Relaxed structures: ZrTaFe2

In ZrTaFe2, every Ta atom was replaced by Ti, Nb or W. Each began in the structure of ZrTaFe2, and the atoms and the lattice relaxed within its symmetry.

ZrTaFe2 (P4/mmm), spin-polarized, relaxed in rMS-RPBEl (VASP):
{"group": "P4/mmm", "cell": {"a": 3.094, "c": 6.296}, "sites": [["Fe", "2h", 0.5, 0.5, 0.268], ["Ta", "1b", 0, 0, 0.5], ["Zr", "1a", 0, 0, 0]]}

ZrTiFe2 (P4/mmm), relaxed in rMS-RPBEl (VASP):
{"group": "P4/mmm", "cell": {"a": 3.055, "c": 6.125}, "sites": [["Fe", "2h", 0.5, 0.5, 0.2658], ["Ti", "1b", 0, 0, 0.5], ["Zr", "1a", 0, 0, 0]]}

ZrNbFe2 (P4/mmm), spin-polarized, relaxed in r2SCAN (our DFT code):
{"group": "P4/mmm", "cell": {"a": 3.129, "c": 6.337}, "sites": [["Fe", "2h", 0.5, 0.5, 0.2679], ["Nb", "1b", 0, 0, 0.5], ["Zr", "1a", 0, 0, 0]]}

ZrNbFe2 (P4/mmm), spin-polarized, relaxed in PBEsol (our DFT code):
{"group": "P4/mmm", "cell": {"a": 3.062, "c": 6.23}, "sites": [["Fe", "2h", 0.5, 0.5, 0.2674], ["Nb", "1b", 0, 0, 0.5], ["Zr", "1a", 0, 0, 0]]}

ZrNbFe2 (P4/mmm), spin-polarized, relaxed in rMS-RPBEl (VASP):
{"group": "P4/mmm", "cell": {"a": 3.106, "c": 6.304}, "sites": [["Fe", "2h", 0.5, 0.5, 0.2674], ["Nb", "1b", 0, 0, 0.5], ["Zr", "1a", 0, 0, 0]]}

ZrNbFe2 (P4/mmm), spin-polarized, relaxed in HSE06 (our DFT code) (doubtful):
{"group": "P4/mmm", "cell": {"a": 3.209, "c": 6.561}, "sites": [["Fe", "2h", 0.5, 0.5, 0.2762], ["Nb", "1b", 0, 0, 0.5], ["Zr", "1a", 0, 0, 0]]}

ZrWFe2 (P4/mmm), spin-polarized, relaxed in PBEsol (our DFT code):
{"group": "P4/mmm", "cell": {"a": 2.986, "c": 6.4}, "sites": [["Fe", "2h", 0.5, 0.5, 0.2825], ["W", "1b", 0, 0, 0.5], ["Zr", "1a", 0, 0, 0]]}

ZrWFe2 (P4/mmm), spin-polarized, relaxed in rMS-RPBEl (VASP):
{"group": "P4/mmm", "cell": {"a": 3.042, "c": 6.368}, "sites": [["Fe", "2h", 0.5, 0.5, 0.2788], ["W", "1b", 0, 0, 0.5], ["Zr", "1a", 0, 0, 0]]}

ZrWFe2 (P4/mmm), spin-polarized, relaxed in HSE06 (our DFT code) (doubtful):
{"group": "P4/mmm", "cell": {"a": 3.114, "c": 6.521}, "sites": [["Fe", "2h", 0.5, 0.5, 0.277], ["W", "1b", 0, 0, 0.5], ["Zr", "1a", 0, 0, 0]]}
